Relaxed crystal structures

K2Ca(SO4)2·H2O (P21/m), relaxed in r2SCAN+rVV10:
{"group": "P2_1/m", "cell": {"a": 6.183, "b": 7.084, "c": 9.636, "beta": 104.23}, "sites": [["K", "4f", 0.2001, 0.008, 0.3367], ["Ca", "2e", 0.334, 0.25, 0.9686], ["H", "4f", 0.398, 0.639, 0.7487], ["S", "2e", 0.2616, 0.25, 0.6365], ["S", "2e", 0.8397, 0.25, 0.9879], ["O", "2e", 0.0205, 0.25, 0.1194], ["O", "2e", 0.0456, 0.25, 0.528], ["O", "2e", 0.4469, 0.25, 0.5639], ["O", "2e", 0.5056, 0.25, 0.2259], ["O", "2e", 0.9432, 0.25, 0.8644], ["O", "4f", 0.2761, 0.082, 0.7311], ["O", "4f", 0.307, 0.5823, 0.0212]]}

MgSO4·4H2O (P1), relaxed in r2SCAN+rVV10:
{"group": "P1", "cell": {"a": 5.739, "b": 5.402, "c": 5.47, "alpha": 91.56, "beta": 113.69, "gamma": 102.47}, "sites": [["Mg", "1a", -0.0031, -0.0217, -0.0186], ["S", "1a", 0.1329, 0.726, 0.5357], ["O", "1a", 0.2267, 0.8877, 0.3587], ["O", "1a", 0.8483, 0.6334, 0.4106], ["O", "1a", 0.2622, 0.5098, 0.582], ["O", "1a", 0.2235, 0.8824, 0.8007], ["O", "1a", 0.2621, 0.3275, 0.089], ["O", "1a", 0.7673, 0.6034, 0.8874], ["O", "1a", 0.7608, 0.1034, 0.1308], ["O", "1a", 0.7544, 0.1196, 0.6329], ["H", "1a", 0.2864, 0.4344, 0.2476], ["H", "1a", 0.2752, 0.434, 0.953], ["H", "1a", 0.5802, 0.5786, 0.7624], ["H", "1a", 0.7647, 0.5546, 0.0582], ["H", "1a", 0.5717, 0.0387, 0.0294], ["H", "1a", 0.7918, 0.1234, 0.3203], ["H", "1a", 0.7665, 0.2965, 0.6924], ["H", "1a", 0.565, 0.0389, 0.5375]]}

MgSO3·5H2O (P1), relaxed in r2SCAN+rVV10:
{"group": "P1", "cell": {"a": 5.462, "b": 5.285, "c": 7.295, "alpha": 121.29, "beta": 73.16, "gamma": 115.61}, "sites": [["Mg", "1a", -0.0043, -0.0426, 0.0032], ["S", "1a", 0.3013, 0.5994, 0.5993], ["O", "1a", 0.3303, 0.8271, 0.8406], ["O", "1a", 0.5156, 0.7701, 0.4755], ["O", "1a", 0.3974, 0.3324, 0.5534], ["O", "1a", 0.2585, 0.4304, 0.1279], ["O", "1a", 0.7221, 0.4933, 0.8567], ["O", "1a", 0.6716, 0.1098, 0.155], ["O", "1a", 0.0077, 0.87, 0.2525], ["O", "1a", 0.9697, 0.0399, 0.7625], ["H", "1a", 0.3603, 0.5658, 0.2608], ["H", "1a", 0.1552, 0.5532, 1.1427], ["H", "1a", 0.6545, 0.4385, 0.7251], ["H", "1a", 0.552, 0.4547, -0.0515], ["H", "1a", 0.589, 0.1948, 0.3035], ["H", "1a", 0.5341, 0.0092, 0.0537], ["H", "1a", -0.1666, 0.8192, 0.3392], ["H", "1a", 0.1415, 1.0262, 0.3598], ["H", "1a", 0.8462, 1.1425, 0.7817], ["H", "1a", 0.1392, 0.1358, 0.6919]]}

MgSO3·5H2O (P1), relaxed in r2SCAN:
{"group": "P1", "cell": {"a": 5.508, "b": 5.374, "c": 7.364, "alpha": 121.77, "beta": 72.63, "gamma": 115.86}, "sites": [["Mg", "1a", -0.0027, -0.0429, 0.0019], ["S", "1a", 0.3017, 0.5972, 0.5994], ["O", "1a", 0.3315, 0.8281, 0.8392], ["O", "1a", 0.5149, 0.7609, 0.4735], ["O", "1a", 0.3956, 0.3343, 0.5553], ["O", "1a", 0.2561, 0.4281, 0.1291], ["O", "1a", 0.7226, 0.4983, 0.8566], ["O", "1a", 0.6702, 0.1029, 0.1543], ["O", "1a", 0.0076, 0.8715, 0.2508], ["O", "1a", 0.9731, 0.0395, 0.7631], ["H", "1a", 0.3565, 0.5609, 0.261], ["H", "1a", 0.1555, 0.5499, 0.1435], ["H", "1a", 0.6545, 0.443, 0.7267], ["H", "1a", 0.5548, 0.4589, 0.9486], ["H", "1a", 0.589, 0.1923, 0.302], ["H", "1a", 0.5345, 0.0058, 0.0542], ["H", "1a", 0.834, 0.8196, 0.3363], ["H", "1a", 0.1387, 0.0267, 0.3581], ["H", "1a", 0.843, 0.1276, 0.7779], ["H", "1a", 0.1394, 0.1383, 0.6932]]}

NiSO3·5H2O (P1), relaxed in r2SCAN+rVV10:
{"group": "P1", "cell": {"a": 5.41, "b": 5.236, "c": 7.212, "alpha": 120.86, "beta": 73.28, "gamma": 115.46}, "sites": [["Ni", "1a", -0.0045, -0.0396, 0.0042], ["S", "1a", 0.2977, 0.596, 0.6016], ["O", "1a", 0.3309, 0.8276, 0.8443], ["O", "1a", 0.5069, 0.7672, 0.473], ["O", "1a", 0.4019, 0.3336, 0.5571], ["O", "1a", 0.2577, 0.4294, 0.1209], ["O", "1a", 0.7303, 0.4958, 0.8612], ["O", "1a", 0.6775, 0.1256, 0.1541], ["O", "1a", 0.0063, 0.8668, 0.2519], ["O", "1a", 0.9655, 0.0252, 0.7552], ["H", "1a", 0.3528, 0.5576, 0.2586], ["H", "1a", 0.1485, 0.5513, 0.1395], ["H", "1a", 0.6671, 0.4494, 0.7287], ["H", "1a", 0.5561, 0.462, 0.9531], ["H", "1a", 0.5953, 0.1916, 0.3047], ["H", "1a", 0.5336, 0.0093, 0.0537], ["H", "1a", 0.8284, 0.8191, 0.3388], ["H", "1a", 0.1397, 0.028, 0.3598], ["H", "1a", 0.8517, 0.1497, 0.7898], ["H", "1a", 0.1428, 0.1291, 0.6928]]}

NiSO3·5H2O (P1), relaxed in r2SCAN+rVV10:
{"group": "P1", "cell": {"a": 5.038, "b": 5.841, "c": 6.091, "alpha": 112.81, "beta": 85.31, "gamma": 101.99}, "sites": [["Ni", "1a", 0.0268, -0.0073, 0.0148], ["S", "1a", 0.2807, 0.3329, 0.3046], ["O", "1a", 0.0938, 0.5057, 0.4458], ["O", "1a", 0.4992, 0.4931, 0.2066], ["O", "1a", 0.423, 0.2617, 0.4701], ["O", "1a", 0.842, 0.2363, 0.9292], ["O", "1a", 0.7938, 0.9664, 0.3016], ["O", "1a", 0.285, -0.0155, 0.732], ["O", "1a", 0.207, 0.6911, -0.0089], ["O", "1a", 0.7432, 0.7178, 0.7813], ["H", "1a", 0.716, 0.3349, 0.0473], ["H", "1a", 0.7223, 0.12, 0.7986], ["H", "1a", 0.6602, 0.0793, 0.3594], ["H", "1a", 0.6991, 0.797, 0.2882], ["H", "1a", 0.283, 0.0959, 0.6457], ["H", "1a", 0.2339, 0.8093, 0.6134], ["H", "1a", 0.2964, 0.6654, 0.1144], ["H", "1a", 0.077, 0.5319, 0.9217], ["H", "1a", 0.5523, 0.6733, 0.8172], ["H", "1a", 0.789, 0.5836, 0.6372]]}

MgSO3·5H2O (P1), relaxed in r2SCAN+rVV10:
{"group": "P1", "cell": {"a": 5.608, "b": 5.142, "c": 6.274, "alpha": 98.93, "beta": 85.05, "gamma": 105.84}, "sites": [["Mg", "1a", 0.0132, 0.0016, -0.0295], ["S", "1a", 0.4073, 0.7301, 0.6113], ["O", "1a", 0.2905, 0.8189, 0.8362], ["O", "1a", 0.4945, 0.9962, 0.511], ["O", "1a", 0.1851, 0.5527, 0.4829], ["O", "1a", 0.259, 0.3905, 0.0596], ["O", "1a", 0.7881, 0.6111, 0.9338], ["O", "1a", 0.6881, 0.0925, 0.1109], ["O", "1a", 0.09, 0.9438, 0.2732], ["O", "1a", 0.9334, 0.1677, 0.7113], ["H", "1a", 0.2495, 0.5437, 0.9866], ["H", "1a", 0.2399, 0.4514, 0.2166], ["H", "1a", 0.6244, 0.5357, -0.0029], ["H", "1a", 0.8402, 0.4537, 0.8574], ["H", "1a", 0.6334, 0.0496, 0.2575], ["H", "1a", 0.5435, 0.0133, 0.0227], ["H", "1a", 0.0273, 0.77, 0.3281], ["H", "1a", 0.2387, 1.0243, 0.3564], ["H", "1a", 1.048, 0.29, 0.617], ["H", "1a", 0.7805, 1.0991, 0.6296]]}

MgSO3·5H2O (P-1), relaxed in r2SCAN+rVV10:
{"group": "P-1", "cell": {"a": 5.495, "b": 6.4, "c": 10.887, "alpha": 70.85, "beta": 70.72, "gamma": 93.64}, "sites": [["Mg", "2i", 0.0224, 0.7492, 0.2429], ["S", "2i", 0.3311, 0.3594, 0.2293], ["O", "2i", 0.3601, 0.6076, 0.2141], ["O", "2i", 0.5978, 0.3361, 0.1316], ["O", "2i", 0.3348, 0.2289, 0.3756], ["O", "2i", 0.2484, 1.0353, 0.0767], ["O", "2i", 0.7684, 0.4573, 0.3904], ["O", "2i", 0.6916, 0.8927, 0.259], ["O", "2i", 0.0805, 0.8202, 0.4046], ["O", "2i", 0.9673, 0.6667, 0.0818], ["H", "2i", 0.411, 0.1255, 0.0622], ["H", "2i", 0.1646, 1.1392, 1.0223], ["H", "2i", 0.6116, 0.3748, 0.3902], ["H", "2i", 0.7946, 0.367, 0.4751], ["H", "2i", 0.6722, 1.0488, 0.2214], ["H", "2i", 0.5625, 0.7982, 0.2455], ["H", "2i", 0.8342, 0.5302, 0.1081], ["H", "2i", 0.1346, 0.6522, 0.0194], ["H", "2i", 0.1877, 0.9604, 0.3925], ["H", "2i", 0.9128, 0.799, 0.4846]]}

MgSO3·5H2O (P1), relaxed in r2SCAN+rVV10:
{"group": "P1", "cell": {"a": 5.165, "b": 5.781, "c": 6.402, "alpha": 102.99, "beta": 71.59, "gamma": 97.07}, "sites": [["Mg", "1a", -0.0157, -0.0038, -0.0026], ["S", "1a", 1.0176, 0.8091, 0.4565], ["O", "1a", 0.0793, 0.9761, 0.2906], ["O", "1a", 0.8974, -0.031, 0.6897], ["O", "1a", 0.7703, 0.6461, 0.4189], ["O", "1a", 0.1595, 0.3298, -0.0078], ["O", "1a", 0.7887, 0.6728, 1.0165], ["O", "1a", 0.6182, 0.1615, 0.1723], ["O", "1a", 0.347, 0.8385, 0.8089], ["O", "1a", 0.6496, 0.3554, 0.7046], ["H", "1a", 0.0598, 0.463, -0.0056], ["H", "1a", 0.3366, 0.3399, 0.8754], ["H", "1a", 0.7108, 0.5507, 0.9138], ["H", "1a", 0.7213, 0.6493, 0.1724], ["H", "1a", 0.6318, 0.3089, 0.2765], ["H", "1a", 0.4299, 0.0941, 0.2234], ["H", "1a", 0.3631, 0.7682, 0.6531], ["H", "1a", 0.5358, 0.8958, 0.8008], ["H", "1a", 0.7631, 0.2186, 0.6682], ["H", "1a", 0.7103, 0.4475, 0.5835]]}

NiSO3·5H2O (P1), relaxed in r2SCAN+rVV10:
{"group": "P1", "cell": {"a": 5.095, "b": 5.336, "c": 6.602, "alpha": 87.48, "beta": 72.91, "gamma": 68.15}, "sites": [["Ni", "1a", -0.0002, 0.0013, -0.0009], ["H", "1a", -0.0003, 0.4645, 0.0575], ["H", "1a", 0.3247, 0.1742, 0.6684], ["H", "1a", 0.4161, 0.8267, 0.171], ["H", "1a", 0.4331, 0.5728, 0.0481], ["H", "1a", 0.5107, 0.8635, 0.6978], ["H", "1a", 0.5216, 0.1476, 0.3232], ["H", "1a", 0.5574, 0.1885, 0.8489], ["H", "1a", 0.7228, 0.85, 0.3507], ["H", "1a", 0.7407, 0.3709, 0.748], ["H", "1a", 0.9207, 0.4004, 0.3008], ["S", "1a", 0.0836, 0.6683, 0.5945], ["O", "1a", 0.0043, 0.6796, 0.8405], ["O", "1a", 0.2946, 0.7408, 0.1343], ["O", "1a", 0.3448, 0.4014, 0.5182], ["O", "1a", 0.3552, 0.034, 0.7758], ["O", "1a", 0.6504, 0.9696, 0.2445], ["O", "1a", 0.6825, 0.2793, 0.8767], ["O", "1a", 0.8207, 0.6166, 0.5524], ["O", "1a", 1.0135, 0.3193, 0.1548]]}

CoSO3·5H2O (P1), relaxed in r2SCAN+rVV10:
{"group": "P1", "cell": {"a": 5.124, "b": 5.371, "c": 6.656, "alpha": 88.28, "beta": 73.24, "gamma": 68.39}, "sites": [["Co", "1a", -0.0012, -0.0005, -0.0016], ["H", "1a", -0.0067, 0.4697, 0.0596], ["H", "1a", 0.3245, 0.1726, 0.6686], ["H", "1a", 0.414, 0.8206, 0.1798], ["H", "1a", 0.4389, 0.5719, 0.0479], ["H", "1a", 0.5129, 0.8661, 0.6966], ["H", "1a", 0.5235, 0.1452, 0.3286], ["H", "1a", 0.556, 0.1967, 0.8432], ["H", "1a", 0.7227, 0.8496, 0.354], ["H", "1a", 0.7387, 0.3755, 0.7435], ["H", "1a", 0.926, 0.4065, 0.3009], ["S", "1a", 0.0851, 0.6654, 0.5949], ["O", "1a", 0.005, 0.6787, 0.8396], ["O", "1a", 0.297, 0.7351, 0.1374], ["O", "1a", 0.3422, 0.3991, 0.5206], ["O", "1a", 0.3557, 0.0343, 0.7739], ["O", "1a", 0.6506, 0.9681, 0.2498], ["O", "1a", 0.6821, 0.2853, 0.8704], ["O", "1a", 0.8232, 0.6168, 0.5514], ["O", "1a", -0.0052, 0.3278, 0.1554]]}

MgSO3·5H2O (P1), relaxed in r2SCAN+rVV10:
{"group": "P1", "cell": {"a": 5.135, "b": 5.393, "c": 6.621, "alpha": 87.75, "beta": 73.05, "gamma": 68.18}, "sites": [["Mg", "1a", 0, 0, 0], ["H", "1a", 0.0006, 0.4645, 0.0585], ["H", "1a", 0.3245, 0.176, 0.6654], ["H", "1a", 0.4233, 0.8168, 0.1753], ["H", "1a", 0.4429, 0.5681, 0.0489], ["H", "1a", 0.5093, 0.8709, 0.6971], ["H", "1a", 0.5217, 0.1426, 0.3273], ["H", "1a", 0.5564, 0.1925, 0.8427], ["H", "1a", 0.7183, 0.8482, 0.3566], ["H", "1a", 0.7355, 0.3752, 0.7469], ["H", "1a", 0.9261, 0.4078, 0.3016], ["S", "1a", 0.083, 0.6655, 0.593], ["O", "1a", 0.0089, 0.6795, 0.8368], ["O", "1a", 0.3054, 0.739, 0.1272], ["O", "1a", 0.3396, 0.4001, 0.5154], ["O", "1a", 0.3505, 0.0382, 0.7728], ["O", "1a", 0.6546, 0.9675, 0.2489], ["O", "1a", 0.6867, 0.2748, 0.8704], ["O", "1a", 0.8188, 0.6177, 0.553], ["O", "1a", 0.9946, 0.3255, 0.1572]]}
